Relaxed structures: I41md NbAs(101) on Pnma LaYO3(001)

5 cells of NbAs(101) on 2 of LaYO3(001), with [1-5-1] along [110]; the film is strained by −0.5% and −1.7% in the plane and +1.2% along its normal. The learned potential PET-MAD placed the film on the substrate, for up to three pairs of terminations. DFT then relaxed up to 6 Å on each side of the interface, with the rest of the substrate held and the rest of the film rigid, and the same atoms of each slab alone.

The interface (40 As, 28 La, 40 Nb, 84 O and 28 Y atoms), relaxed in r2SCAN+rVV10:
220
Lattice="6.0746 8.4871 0 -6.0746 8.4871 0 0 0 48" pbc="T T F"
O 2.263 4.059 7.293
O -3.814 8.67 7.289
O 2.26 8.67 7.289
O 2.263 12.546 7.293
O 0.551 6.366 7.701
O 0.551 14.853 7.701
La -3.135 6.367 7.816
La 2.94 6.367 7.816
La -2.817 10.608 7.996
La 3.257 10.608 7.996
Y 0.226 4.265 8.151
Y -5.851 8.466 8.152
Y 0.224 8.466 8.152
Y 0.226 12.752 8.151
O -0.42 2.121 8.293
O -0.42 10.608 8.293
O -1.766 4.893 9.189
O -1.77 7.842 9.182
O 4.305 7.842 9.182
O -1.766 13.38 9.189
O 1.014 4.527 10.109
O -5.064 8.207 10.109
O 1.011 8.207 10.109
O 1.014 13.014 10.109
O -3.353 10.609 10.235
O 2.721 10.609 10.235
La -0.327 6.364 10.871
La -0.327 14.851 10.871
Y -3.003 4.263 10.966
Y -3.004 8.466 10.967
Y 3.071 8.466 10.967
Y -3.003 12.751 10.966
La 0.363 2.122 11.146
La 0.363 10.609 11.146
O -2.684 6.366 11.751
O 3.391 6.366 11.751
O -1.178 3.657 12.124
O -1.178 9.074 12.124
O 4.896 9.074 12.124
O -1.178 12.144 12.124
O 1.859 3.657 12.806
O -4.215 9.074 12.806
O 1.859 9.074 12.806
O 1.859 12.144 12.806
O 0.364 6.365 13.168
O 0.364 14.852 13.168
La -2.735 10.609 13.839
La 3.339 10.609 13.839
Y 0 0 13.932
Y 0 4.244 13.932
Y 0 8.487 13.932
Y 0 12.731 13.932
La -3.339 6.365 14.025
La 2.735 6.365 14.025
O -0.364 2.122 14.696
O -0.364 10.609 14.696
O -1.859 4.83 15.058
O -1.859 7.901 15.058
O 4.215 7.901 15.058
O -1.859 13.317 15.058
O 1.178 4.83 15.739
O -4.896 7.901 15.739
O 1.178 7.901 15.739
O 1.178 13.317 15.739
O -3.401 10.609 16.102
O 2.674 10.609 16.102
La -0.302 6.365 16.773
La -0.302 14.852 16.773
Y -3.037 4.244 16.866
Y 3.037 4.244 16.866
Y -3.037 8.487 16.866
Y 3.037 8.487 16.866
La 0.302 2.122 16.959
La 0.302 10.609 16.959
O -2.674 6.365 17.629
O 3.401 6.365 17.629
O -1.178 3.657 17.992
O -1.178 9.074 17.992
O 4.896 9.074 17.992
O -1.178 12.144 17.992
O 1.859 3.657 18.673
O -4.215 9.074 18.673
O 1.859 9.074 18.673
O 1.859 12.144 18.673
O 0.364 6.365 19.036
O 0.364 14.852 19.036
La -2.735 10.609 19.706
La 3.339 10.609 19.706
Y 0 0 19.799
Y 0 4.244 19.799
Y 0 8.487 19.799
Y 0 12.731 19.799
La -3.339 6.365 19.893
La 2.735 6.365 19.893
O -0.364 2.122 20.563
O -0.364 10.609 20.563
O -1.859 4.83 20.926
O -1.859 7.901 20.926
O 4.215 7.901 20.926
O -1.859 13.317 20.926
O 1.243 4.858 21.565
O -4.842 7.871 21.585
O 1.26 7.95 21.569
O 1.242 13.277 21.579
O -3.407 10.614 22.009
O 2.751 10.602 22.013
La -0.313 6.416 22.536
La -0.292 14.809 22.564
La 0.332 2.185 22.813
Y -2.996 4.219 22.754
Y 3.037 4.263 22.791
Y -3.048 8.478 22.808
Y 3.103 8.495 22.782
La 0.361 10.527 22.751
O -2.679 6.333 23.615
O 3.519 6.38 23.571
O -1.004 8.813 23.582
O -0.981 3.924 23.707
O -1.056 12.198 23.654
O 5.11 8.961 23.783
O 1.782 9.101 24.546
O 1.794 3.697 24.627
O 0.688 6.479 24.709
O -4.123 9.155 24.675
O 1.919 12.204 24.67
O 0.423 14.75 24.847
Y -0.032 4.616 25.53
Y -5.928 8.304 25.542
Y -0.206 8.402 25.521
Y -0.145 12.632 25.514
La -3.314 5.821 25.845
La 2.863 6.638 25.854
La 2.924 10.473 26.078
La -3.103 10.781 26.067
O -0.797 10.498 26.287
O -1.299 6.691 26.527
O 4.275 8.518 26.599
O -1.793 3.851 26.706
O -1.838 13.395 26.699
O -2.301 8.776 27.815
As 0.69 1.822 27.997
As 1.206 8.578 28.033
As 0.975 5.216 28.144
As 1.001 12.095 28.142
As 0.802 15.405 28.116
Nb -1.08 7.057 28.534
Nb -1.166 3.575 28.614
Nb 4.787 8.571 28.591
Nb -0.946 10.236 28.58
Nb -1.202 13.678 28.577
Nb -3.677 8.65 29.384
Nb 2.238 3.499 29.544
Nb 2.289 6.893 29.606
Nb 2.282 10.338 29.588
Nb 2.246 13.762 29.58
As -1.414 5.286 30.527
As -1.422 11.975 30.515
As 4.661 6.914 30.585
As -1.366 8.636 30.613
As 4.658 10.312 30.561
As -4.225 6.994 31.428
As -4.235 10.278 31.408
As 1.855 5.194 31.484
As 1.858 8.624 31.482
As 1.867 12.043 31.482
Nb -0.057 0.14 32.023
Nb -0.046 3.531 31.987
Nb -0.024 6.921 32.011
Nb -0.024 10.34 32.012
Nb -0.028 13.72 31.993
Nb -2.804 5.26 32.809
Nb 3.266 6.917 32.829
Nb -2.804 8.635 32.832
Nb 3.271 10.329 32.825
Nb -2.801 11.99 32.805
As -0.449 1.839 33.946
As -0.449 5.234 33.946
As -0.449 8.629 33.946
As -0.449 12.024 33.946
As -0.449 15.419 33.946
As 2.834 5.23 34.77
As -3.241 6.927 34.77
As 2.834 8.625 34.77
As -3.241 10.322 34.77
As 2.834 12.02 34.77
Nb 0.95 3.535 35.35
Nb 0.95 6.929 35.35
Nb -5.125 8.627 35.35
Nb 0.95 10.324 35.35
Nb 0.95 13.719 35.35
Nb -1.829 5.231 36.181
Nb 4.245 6.928 36.181
Nb -1.829 8.626 36.181
Nb 4.245 10.323 36.181
Nb -1.829 12.02 36.181
As 0.55 1.837 37.27
As 0.55 5.231 37.27
As 0.55 8.626 37.27
As 0.55 12.021 37.27
As 0.55 15.416 37.27
As -2.238 3.532 38.176
As -2.238 6.927 38.176
As 3.837 8.624 38.176
As -2.238 10.322 38.176
As -2.238 13.717 38.176
Nb 1.902 3.535 38.742
Nb 1.902 6.93 38.742
Nb -4.173 8.628 38.742
Nb 1.902 10.325 38.742
Nb 1.902 13.72 38.742
Nb -0.704 1.833 39.432
Nb -0.705 5.228 39.432
Nb -0.704 8.623 39.432
Nb -0.705 12.017 39.432
Nb -0.704 15.412 39.432
As 1.439 5.235 40.724
As -4.635 6.933 40.724
As 1.439 8.63 40.724
As -4.635 10.327 40.724
As 1.439 12.025 40.724

The strained slab of I41md NbAs(101) alone (40 As and 40 Nb atoms), relaxed in r2SCAN+rVV10:
80
Lattice="6.0746 8.4871 0 -6.0746 8.4871 0 0 0 25.92" pbc="T T F"
As 0.954 1.838 6.667
As 0.954 5.233 6.667
As 0.954 8.628 6.667
As 0.954 12.023 6.667
As 0.954 15.418 6.667
Nb -0.887 3.535 7.296
Nb -0.887 6.931 7.296
Nb 5.188 8.628 7.296
Nb -0.887 10.325 7.296
Nb -0.886 13.72 7.296
Nb 2.356 3.536 8.032
Nb -3.719 5.233 8.032
Nb 2.356 6.93 8.032
Nb -3.719 8.628 8.032
Nb 2.356 10.325 8.032
As -1.362 5.233 9.145
As 4.713 6.931 9.145
As -1.362 8.628 9.145
As 4.713 10.325 9.145
As -1.362 12.023 9.145
As 1.938 5.233 9.976
As -4.137 6.93 9.976
As 1.938 8.628 9.976
As -4.137 10.325 9.976
As 1.938 12.023 9.976
Nb 0.049 0.141 10.543
Nb 0.049 3.536 10.543
Nb 0.049 6.931 10.543
Nb 0.049 10.326 10.543
Nb 0.049 13.72 10.543
Nb -2.731 5.232 11.37
Nb 3.344 6.93 11.37
Nb -2.731 8.627 11.37
Nb 3.344 10.324 11.37
Nb -2.731 12.022 11.37
As -0.371 1.84 12.493
As -0.371 5.235 12.493
As -0.371 8.63 12.493
As -0.371 12.025 12.493
As -0.371 15.419 12.493
As 2.911 5.231 13.317
As -3.164 6.928 13.317
As 2.911 8.626 13.317
As -3.164 10.323 13.317
As 2.911 12.021 13.317
Nb 1.027 3.535 13.898
Nb 1.027 6.93 13.898
Nb -5.047 8.628 13.898
Nb 1.027 10.325 13.898
Nb 1.027 13.72 13.898
Nb -1.752 5.231 14.728
Nb 4.323 6.929 14.728
Nb -1.752 8.626 14.728
Nb 4.323 10.324 14.728
Nb -1.752 12.021 14.728
As 0.628 1.837 15.817
As 0.627 5.232 15.817
As 0.627 8.627 15.817
As 0.628 12.022 15.817
As 0.627 15.417 15.817
As -2.16 3.533 16.723
As -2.16 6.928 16.723
As 3.914 8.625 16.723
As -2.16 10.322 16.723
As -2.161 13.717 16.723
Nb 1.979 3.536 17.289
Nb 1.979 6.931 17.289
Nb -4.096 8.629 17.289
Nb 1.979 10.326 17.289
Nb 1.979 13.721 17.289
Nb -0.627 1.834 17.979
Nb -0.627 5.229 17.979
Nb -0.627 8.623 17.979
Nb -0.627 12.018 17.979
Nb -0.627 15.413 17.979
As 1.517 5.236 19.27
As -4.558 6.933 19.27
As 1.517 8.631 19.27
As -4.558 10.328 19.27
As 1.517 12.026 19.27

The interface (40 As, 28 La, 40 Nb, 84 O and 28 Y atoms), relaxed in r2SCAN+rVV10:
220
Lattice="6.0746 8.4871 0 -6.0746 8.4871 0 0 0 46.08" pbc="T T F"
O 2.263 4.059 6.566
O -3.814 8.67 6.562
O 2.26 8.67 6.562
O 2.263 12.546 6.566
O 0.551 6.366 6.974
O 0.551 14.853 6.974
La -3.135 6.367 7.089
La 2.94 6.367 7.089
La -2.817 10.608 7.269
La 3.257 10.608 7.269
Y 0.226 4.265 7.424
Y -5.851 8.466 7.424
Y 0.224 8.466 7.424
Y 0.226 12.752 7.424
O -0.42 2.121 7.566
O -0.42 10.608 7.566
O -1.766 4.893 8.462
O -1.77 7.842 8.455
O 4.305 7.842 8.455
O -1.766 13.38 8.462
O 1.014 4.527 9.382
O -5.064 8.207 9.382
O 1.011 8.207 9.382
O 1.014 13.014 9.382
O -3.353 10.609 9.508
O 2.721 10.609 9.508
La -0.327 6.364 10.143
La -0.327 14.851 10.143
Y -3.003 4.263 10.239
Y -3.004 8.466 10.24
Y 3.071 8.466 10.24
Y -3.003 12.751 10.239
La 0.363 2.122 10.418
La 0.363 10.609 10.418
O -2.684 6.366 11.024
O 3.391 6.366 11.024
O -1.178 3.657 11.397
O -1.178 9.074 11.397
O 4.896 9.074 11.397
O -1.178 12.144 11.397
O 1.859 3.657 12.079
O -4.215 9.074 12.079
O 1.859 9.074 12.079
O 1.859 12.144 12.079
O 0.364 6.365 12.441
O 0.364 14.852 12.441
La -2.735 10.609 13.112
La 3.339 10.609 13.112
Y 0 0 13.205
Y 0 4.244 13.205
Y 0 8.487 13.205
Y 0 12.731 13.205
La -3.339 6.365 13.298
La 2.735 6.365 13.298
O -0.364 2.122 13.968
O -0.364 10.609 13.968
O -1.859 4.83 14.331
O -1.859 7.901 14.331
O 4.215 7.901 14.331
O -1.859 13.317 14.331
O 1.178 4.83 15.012
O -4.896 7.901 15.012
O 1.178 7.901 15.012
O 1.178 13.317 15.012
O -3.401 10.609 15.375
O 2.674 10.609 15.375
La -0.302 6.365 16.046
La -0.302 14.852 16.046
Y -3.037 4.244 16.139
Y 3.037 4.244 16.139
Y -3.037 8.487 16.139
Y 3.037 8.487 16.139
La 0.302 2.122 16.232
La 0.302 10.609 16.232
O -2.674 6.365 16.902
O 3.401 6.365 16.902
O -1.178 3.657 17.265
O -1.178 9.074 17.265
O 4.896 9.074 17.265
O -1.178 12.144 17.265
O 1.859 3.657 17.946
O -4.215 9.074 17.946
O 1.859 9.074 17.946
O 1.859 12.144 17.946
O 0.364 6.365 18.309
O 0.364 14.852 18.309
La -2.735 10.609 18.979
La 3.339 10.609 18.979
Y 0 0 19.072
Y 0 4.244 19.072
Y 0 8.487 19.072
Y 0 12.731 19.072
La -3.339 6.365 19.166
La 2.735 6.365 19.166
O -0.364 2.122 19.836
O -0.364 10.609 19.836
O -1.859 4.83 20.199
O -1.859 7.901 20.199
O 4.215 7.901 20.199
O -1.859 13.317 20.199
O 1.282 4.87 20.801
O -4.819 7.919 20.845
O 1.282 7.858 20.801
O 1.256 13.3 20.844
O -3.364 10.62 21.342
O 2.708 10.597 21.341
La -0.298 6.365 21.85
La -0.31 14.852 21.885
Y -3.002 4.234 22.024
Y 3.025 4.247 22.026
Y -3.001 8.495 22.024
Y 3.024 8.483 22.026
La 0.265 2.019 22.095
La 0.262 10.71 22.096
O -0.861 3.99 22.749
O -0.859 8.735 22.748
O -2.704 6.364 22.763
O 3.306 6.365 22.815
O 5.102 8.64 22.887
O -0.971 12.58 22.886
O -4.299 9.169 23.833
O 1.774 12.044 23.831
O 2.06 3.929 24.121
O 2.061 8.799 24.123
O 0.33 6.364 24.332
O 0.4 14.851 24.254
Y -0.167 4.206 24.781
Y -0.166 8.524 24.782
Y 5.993 8.466 24.841
Y -0.08 12.749 24.841
O -0.709 2.083 24.874
La 2.636 6.363 24.923
O -0.714 10.646 24.866
La -3.222 6.366 24.998
La -2.968 10.527 25.244
La 3.109 10.69 25.241
O -2.19 4.441 25.567
O -2.188 8.289 25.57
O 4.258 8.064 26.397
O -1.819 13.134 26.398
As 1.044 4.651 27.516
As 1.042 8.052 27.517
As -5.099 9.708 27.534
As 0.974 11.481 27.533
As 0.943 14.838 27.553
As 4.291 8.055 28.191
As -1.785 13.137 28.192
As -1.778 2.931 28.336
As -1.736 6.352 28.304
As -1.779 9.772 28.338
Nb 2.378 6.353 28.931
Nb 2.395 9.817 28.942
Nb -3.679 11.373 28.943
Nb -3.632 8.012 28.956
Nb 2.444 13.177 28.955
Nb -0.361 1.248 29.673
Nb -0.353 4.645 29.686
Nb -0.354 8.058 29.687
Nb -0.361 11.455 29.672
Nb -0.388 14.839 29.657
As 1.968 4.644 30.873
As -4.126 6.351 30.867
As 1.968 8.06 30.873
As -4.112 9.727 30.879
As 1.963 11.463 30.878
As -0.819 2.953 31.667
As -0.814 6.351 31.654
As 5.248 8.047 31.66
As -0.819 9.75 31.667
As -0.827 13.142 31.66
Nb -2.7 4.66 32.259
Nb 3.364 6.352 32.25
Nb -2.7 8.044 32.259
Nb 3.368 9.752 32.261
Nb -2.707 11.439 32.261
Nb 0.577 1.258 33.083
Nb 0.577 4.653 33.083
Nb 0.577 8.048 33.083
Nb 0.577 11.443 33.083
Nb 0.577 14.837 33.083
As 2.931 4.656 34.208
As -3.144 6.354 34.208
As 2.931 8.051 34.208
As -3.144 9.749 34.208
As 2.931 11.446 34.208
As 0.222 2.954 35.039
As 0.222 6.349 35.039
As 0.222 9.744 35.039
As 0.222 13.139 35.039
As 0.222 16.534 35.039
Nb -1.685 4.655 35.524
Nb 4.389 6.352 35.524
Nb -1.685 8.05 35.524
Nb 4.389 9.747 35.524
Nb -1.685 11.445 35.524
Nb 1.582 4.654 36.491
Nb -4.492 6.351 36.491
Nb 1.582 8.048 36.491
Nb -4.492 9.746 36.491
Nb 1.582 11.443 36.491
As -2.062 2.956 37.39
As -2.062 6.351 37.39
As 4.012 8.049 37.39
As -2.062 9.746 37.39
As -2.063 13.141 37.39
As 1.18 2.955 38.579
As 1.18 6.35 38.579
As -4.895 8.048 38.579
As 1.18 9.745 38.579
As 1.18 13.14 38.579
Nb -0.875 1.259 38.912
Nb -0.875 4.654 38.912
Nb -0.875 8.048 38.912
Nb -0.875 11.443 38.912
Nb -0.875 14.838 38.912
Nb 2.964 4.654 39.61
Nb -3.11 6.351 39.61
Nb 2.964 8.048 39.61
Nb -3.11 9.746 39.61
Nb 2.964 11.443 39.61

The strained slab of I41md NbAs(101) alone (40 As and 40 Nb atoms), relaxed in r2SCAN+rVV10:
80
Lattice="6.0746 8.4871 0 -6.0746 8.4871 0 0 0 25.6" pbc="T T F"
As 0.771 1.258 6.777
As 0.772 4.653 6.777
As 0.772 8.048 6.777
As 0.772 11.443 6.777
As 0.771 14.838 6.777
As -1.909 2.956 7.562
As -1.909 6.351 7.562
As 4.166 8.048 7.562
As -1.909 9.746 7.562
As -1.909 13.14 7.562
Nb 2.25 6.351 8.138
Nb -3.824 8.049 8.138
Nb 2.25 9.746 8.138
Nb -3.824 11.443 8.138
Nb 2.25 13.141 8.138
Nb -0.51 1.259 8.953
Nb -0.51 4.654 8.953
Nb -0.511 8.048 8.953
Nb -0.51 11.443 8.953
Nb -0.511 14.838 8.953
As 1.849 4.654 10.096
As -4.225 6.351 10.097
As 1.849 8.049 10.096
As -4.225 9.746 10.097
As 1.849 11.444 10.096
As -0.932 2.956 10.945
As -0.932 6.351 10.945
As 5.142 8.049 10.945
As -0.932 9.746 10.945
As -0.932 13.141 10.945
Nb -2.821 4.654 11.513
Nb 3.253 6.352 11.513
Nb -2.821 8.049 11.513
Nb 3.253 9.747 11.513
Nb -2.821 11.444 11.513
Nb 0.474 1.258 12.339
Nb 0.474 4.653 12.339
Nb 0.474 8.048 12.339
Nb 0.474 11.443 12.339
Nb 0.474 14.838 12.339
As 2.828 4.657 13.464
As -3.247 6.354 13.464
As 2.828 8.051 13.464
As -3.247 9.749 13.464
As 2.828 11.446 13.464
As 0.119 2.954 14.295
As 0.119 6.349 14.295
As 0.119 9.744 14.295
As 0.119 13.139 14.295
As 0.119 16.534 14.295
Nb -1.789 4.655 14.78
Nb 4.286 6.353 14.78
Nb -1.789 8.05 14.78
Nb 4.286 9.747 14.78
Nb -1.789 11.445 14.78
Nb 1.479 4.654 15.747
Nb 1.479 8.049 15.747
Nb -4.596 9.746 15.747
Nb 1.479 11.443 15.747
Nb 1.479 14.838 15.747
As -2.166 6.351 16.646
As 3.909 8.049 16.646
As -2.166 9.746 16.646
As 3.909 11.444 16.646
As -2.166 13.141 16.646
As 1.077 2.956 17.835
As 1.077 6.351 17.835
As -4.998 8.048 17.835
As 1.077 9.745 17.835
As 1.077 13.14 17.835
Nb -0.978 4.654 18.168
Nb -0.978 8.049 18.168
Nb 5.096 9.746 18.168
Nb -0.978 11.443 18.168
Nb -0.978 14.838 18.168
Nb 2.861 4.654 18.866
Nb -3.214 6.351 18.866
Nb 2.861 8.049 18.866
Nb -3.214 9.746 18.866
Nb 2.861 11.443 18.866
